Relaxed structures: R-3m RbSmSe2(10-14) on R-3m RbHoSe2(10-14)

1 cell of RbSmSe2(10-14) on 1 of RbHoSe2(10-14), with [1-210] along [1-210]; the film is strained by −0.8% and −2.6% in the plane and +0.8% along its normal. The learned potential PET-MAD placed the film on the substrate, for up to three pairs of terminations. DFT then relaxed up to 6 Å on each side of the interface, with the rest of the substrate held and the rest of the film rigid, and the same atoms of each slab alone.

The interface (6 Ho, 12 Rb, 24 Se and 6 Sm atoms), relaxed in r2SCAN+rVV10:
48
Lattice="4.1762 0 0 0 9.2543 0 0 0 48" pbc="T T F"
Se 0.002 2.468 6.649
Rb 2.094 8.978 6.638
Ho 2.086 4.283 7.136
Se 0 6.285 7.098
Se 2.087 4.351 9.896
Rb 0.001 1.654 9.965
Ho 4.174 6.362 9.982
Se 2.087 8.289 10.191
Se 0 6.275 12.893
Rb 2.088 3.6 13.113
Ho 2.088 8.228 13.113
Se 0 0.926 13.333
Se 2.088 8.159 15.98
Ho 0 0.858 16.2
Rb 0 5.485 16.2
Se 2.088 2.811 16.42
Se 0.001 0.781 19.063
Ho 2.089 2.729 19.283
Rb 2.089 7.358 19.277
Se 0.001 4.677 19.506
Se 2.09 2.652 22.151
Ho 0.002 4.596 22.365
Rb 0.003 9.237 22.375
Se 2.091 6.549 22.566
Se 0.004 4.487 25.244
Rb 2.091 1.88 25.492
Sm 2.092 6.494 25.49
Se 0.004 8.511 25.714
Se 2.094 6.422 28.443
Rb 0.006 3.802 28.632
Sm 0.005 8.442 28.648
Se 2.094 1.193 28.846
Se 0.006 8.468 31.602
Sm 2.093 1.135 31.793
Rb 2.094 5.764 31.795
Se 0.004 3.059 31.99
Se 2.095 1.168 34.775
Sm 0.005 3.09 34.966
Rb 0.006 7.719 34.969
Se 2.092 5.014 35.163
Se 0.006 3.032 37.882
Rb 2.095 0.408 38.107
Sm 2.093 4.956 38.084
Se 0.003 6.965 38.178
Sm 0.003 7.03 40.937
Se 2.095 5.026 40.965
Rb 0.01 2.331 41.436
Se 2.092 8.843 41.427

The strained slab of R-3m RbSmSe2(10-14) alone (6 Rb, 12 Se and 6 Sm atoms), relaxed in r2SCAN+rVV10:
24
Lattice="4.1762 0 0 0 9.2543 0 0 0 30.24" pbc="T T F"
Rb 2.095 1.733 6.993
Se 0.006 4.415 7.01
Se 0.006 8.335 7.436
Sm 2.094 6.287 7.477
Se 2.095 6.356 10.285
Rb 0.006 3.706 10.373
Sm 0.007 8.414 10.37
Se 2.095 1.13 10.556
Se 0.009 8.37 13.342
Sm 2.096 1.038 13.533
Rb 2.096 5.667 13.536
Se 0.007 2.962 13.73
Se 2.097 1.071 16.515
Sm 0.008 2.993 16.707
Rb 0.008 7.622 16.709
Se 2.095 4.917 16.903
Se 0.009 2.934 19.622
Rb 2.098 0.311 19.847
Sm 2.095 4.859 19.824
Se 0.006 6.868 19.918
Se 2.097 4.929 22.705
Sm 0.005 6.933 22.677
Rb 0.013 2.234 23.176
Se 2.095 8.746 23.167
